Relaxed surfaces of TaNbN2 (P-6)

Miller indices refer to the conventional cell with roughly a = 5.2 Å, c = 5.8 Å. A slab's termination, or an adsorbate's site, needn't be the most stable one. Unless it was free, the lattice is the bulk crystal's, which may come from another functional.

A (10-12) slab (30 N, 15 Nb and 15 Ta atoms), relaxed in r2SCAN with the first 20 atoms held:
60
Lattice="5.214 0 0 0 10.7474 0 0 0 26.6132" pbc="T T F"
Nb 0 0.629 11.269
Nb 2.607 6.003 11.269
N 4.191 2.47 11.804
N 1.584 7.854 11.819
N 1.6 1.631 12.346
N 4.207 7.014 12.361
Nb 2.607 3.474 12.901
Ta 0 8.847 12.901
Ta 2.607 0.149 13.3
N 4.637 0.142 13.306
Ta 0 5.534 13.318
N 2.03 5.525 13.321
Nb 0 2.209 13.717
Nb 2.607 7.583 13.717
N 4.191 4.059 14.267
N 1.584 9.424 14.252
N 1.6 3.22 14.809
N 4.207 8.584 14.794
Ta 2.607 5.053 15.349
Nb 0 10.427 15.349
N 4.26 3.963 7.562
N 1.646 9.31 7.581
Nb 2.558 0.227 8.103
Ta 5.163 5.614 8.136
N 1.984 2.333 8.412
N 4.601 7.69 8.388
Ta 2.606 7.812 8.444
Ta 5.212 2.466 8.451
Nb 2.588 4.361 8.784
Nb 5.207 9.73 8.797
N 4.206 0.938 9.367
N 1.6 6.296 9.369
N 1.606 0.055 9.935
N 4.209 5.42 9.93
Ta 2.605 1.896 10.442
Nb 5.212 7.274 10.452
Ta 0.015 3.941 10.866
N 2.037 3.942 10.858
Ta 2.621 9.323 10.869
N 4.645 9.328 10.874
Ta 0.014 7.105 15.746
Ta 2.619 1.737 15.757
N 4.644 1.724 15.763
N 2.039 7.088 15.754
Nb 0 3.786 16.17
Nb 2.604 9.163 16.171
N 1.588 0.271 16.691
N 4.195 5.636 16.675
N 1.618 4.754 17.241
N 4.224 10.138 17.254
Ta 5.197 1.333 17.819
Nb 2.603 6.703 17.825
Ta 2.607 3.223 18.16
N 4.597 3.326 18.215
Ta 0.008 8.607 18.167
N 1.99 8.716 18.219
Nb 2.566 0.081 18.511
Nb 5.168 5.446 18.501
N 1.62 1.733 19.029
N 4.262 7.109 19.037

A (11-20) slab (24 N, 12 Nb and 12 Ta atoms), relaxed in r2SCAN with the first 24 atoms held:
48
Lattice="5.8267 0 0 0 9.0308 0 0 0 23.7436" pbc="T T F"
N 1.448 1.754 10.057
N 4.379 1.754 10.057
N 1.448 7.268 10.072
N 4.379 7.268 10.072
N 1.448 4.524 10.503
N 4.379 4.524 10.503
Ta 1.446 0 11.08
Ta 4.38 0 11.08
Nb 0 3.01 11.08
Nb 2.913 3.01 11.08
Ta 0 6.021 11.08
Nb 2.913 6.021 11.08
N 1.448 2.753 12.679
N 4.379 2.753 12.679
N 1.448 6.269 12.664
N 4.379 6.269 12.664
N 1.448 0.009 13.11
N 4.379 0.009 13.11
Ta 0 1.505 13.687
Nb 2.913 1.505 13.687
Ta 1.446 4.515 13.687
Ta 4.38 4.515 13.687
Nb 0 7.526 13.687
Nb 2.913 7.526 13.687
N 1.445 2.774 7.567
N 4.381 2.774 7.567
N 1.462 6.249 7.568
N 4.365 6.249 7.568
N 1.449 0.005 7.947
N 4.378 0.005 7.947
Ta 0 1.534 8.396
Nb 2.913 1.55 8.386
Nb 0 7.477 8.384
Nb 2.913 7.489 8.393
Ta 1.455 4.511 8.455
Ta 4.372 4.511 8.455
N 1.447 1.659 15.256
N 4.38 1.659 15.256
N 1.447 7.363 15.269
N 4.379 7.363 15.269
Nb 0 3.002 16.126
Nb 2.913 3.035 16.09
N 1.44 4.536 16.112
N 4.387 4.536 16.112
Ta 0 6.024 16.101
Nb 2.913 6.023 16.112
Ta 1.445 0.003 16.351
Ta 4.381 0.003 16.351

A (11-24) slab (54 N, 27 Nb and 27 Ta atoms), relaxed in r2SCAN with the first 48 atoms held:
108
Lattice="9.0308 0 0 0 11.9454 0 0 0 26.5775" pbc="T T F"
N 1.762 4.428 11.272
N 7.277 4.441 11.265
N 1.762 10.409 11.288
N 7.277 10.422 11.28
N 4.507 4.052 11.482
N 4.507 10.033 11.498
Nb 1.505 0.566 11.771
Ta 7.526 0.566 11.771
Ta 0 3.548 11.762
Nb 1.505 6.539 11.771
Nb 7.526 6.539 11.771
Ta 0 9.53 11.781
N 2.762 2.165 12.537
N 6.278 2.152 12.544
N 2.762 8.147 12.552
N 6.278 8.133 12.559
N 9.022 1.776 12.754
N 9.022 7.758 12.769
Ta 4.515 1.272 13.034
Nb 3.01 4.263 13.043
Nb 6.021 4.263 13.043
Ta 3.01 10.236 13.043
Nb 6.021 10.236 13.043
Ta 4.515 7.255 13.052
N 1.762 5.857 13.831
N 7.277 5.871 13.824
N 1.762 11.822 13.816
N 7.277 11.835 13.808
N 4.507 5.482 14.041
N 4.507 11.446 14.026
Nb 1.505 1.987 14.315
Nb 7.526 1.987 14.315
Ta 0 4.979 14.324
Nb 1.505 7.96 14.315
Ta 7.526 7.96 14.315
Ta 0 10.941 14.306
N 2.762 3.595 15.095
N 6.278 3.582 15.103
N 6.278 9.546 15.087
N 2.762 9.559 15.08
N 9.022 3.206 15.313
N 9.022 9.17 15.297
Ta 4.515 2.703 15.595
Ta 3.01 5.684 15.586
Nb 6.021 5.684 15.586
Ta 4.515 8.666 15.577
Nb 3.01 11.657 15.586
Nb 6.021 11.657 15.586
N 6.219 5.431 7.586
N 2.832 5.455 7.555
N 2.83 11.403 7.57
N 6.194 11.412 7.57
Ta 4.513 4.535 8.021
Ta 4.513 10.488 8.011
Nb 3.045 1.355 8.07
Nb 5.982 1.36 8.081
Ta 3.052 7.339 8.1
Nb 5.986 7.336 8.071
N 1.754 2.98 8.727
N 7.282 3 8.717
N 1.76 8.943 8.701
N 7.287 8.955 8.713
N 4.502 2.733 8.988
N 4.513 8.693 8.993
Ta 7.482 5.048 9.191
Nb 1.534 5.064 9.175
Ta 0.003 8.119 9.237
Nb 1.549 11.033 9.19
Nb 7.484 11.025 9.181
Ta 9.03 2.161 9.251
N 6.272 0.743 10.042
N 2.77 0.762 10.033
N 2.768 6.725 10.027
N 6.272 6.706 10.031
N 9.021 0.357 10.196
N 9.022 6.32 10.181
Nb 6.029 2.85 10.506
Ta 2.996 2.853 10.502
Ta 4.519 5.843 10.519
Nb 2.998 8.828 10.511
Nb 6.036 8.821 10.509
Ta 4.515 11.821 10.524
N 1.739 7.242 16.349
N 7.303 7.257 16.342
N 1.742 1.284 16.357
N 7.307 1.291 16.358
N 4.512 0.934 16.537
N 4.504 6.899 16.526
Ta 0.006 0.323 16.819
Ta 0 6.285 16.812
Nb 1.533 3.466 16.901
Ta 7.491 3.472 16.891
Nb 1.529 9.437 16.887
Nb 7.506 9.443 16.894
N 2.828 5.029 17.646
N 9.017 4.554 17.712
N 6.22 5.008 17.654
N 0.006 10.542 17.708
N 2.822 11.026 17.679
N 6.218 10.999 17.661
Ta 3.106 1.171 18.018
Nb 5.948 1.186 18.048
Nb 3.095 7.161 18.044
Nb 5.938 7.152 18.03
Ta 4.512 4.019 18.066
Ta 4.524 10.013 18.07
N 4.498 2.226 18.991
N 4.524 8.223 18.975

A (10-11) slab (18 N, 9 Nb and 9 Ta atoms), relaxed in r2SCAN with the first 16 atoms held:
36
Lattice="5.214 0 0 2.607 7.3715 0 0 0 26.5913" pbc="T T F"
Ta 5.214 0.918 10.92
N 6.814 6.381 11.019
N 1.584 1.91 12.003
Nb 5.214 7.367 12.109
Ta 2.607 5.302 12.413
N 4.637 5.295 12.419
Nb 5.214 3.221 12.704
N 4.207 1.298 12.793
N 1.584 4.227 13.798
Nb 2.607 2.299 13.894
N 2.03 0.213 14.193
Ta 5.214 0.217 14.185
Ta 5.214 5.523 14.489
N 4.207 3.615 14.588
N 6.798 6.516 15.572
Nb 2.607 4.601 15.679
N 1.791 1.693 7.534
Nb 5.642 2.526 8.509
N 4.679 0.647 8.87
Ta 2.692 0.674 8.883
N 1.545 4.131 9.239
Nb 2.559 5.919 9.245
N 4.19 6.987 10.238
Nb 5.184 5.043 10.346
Ta 2.612 2.992 10.596
N 4.64 2.972 10.597
N 2.032 2.539 16.011
Ta 5.221 2.528 16.002
Nb 2.575 0.48 16.262
N 4.205 5.907 16.358
Nb 2.558 6.965 17.344
N 4.144 1.39 17.38
Ta 5.304 4.844 17.722
N 2.078 4.857 17.751
Ta 3.05 3.006 18.062
N 4.399 3.846 19.072
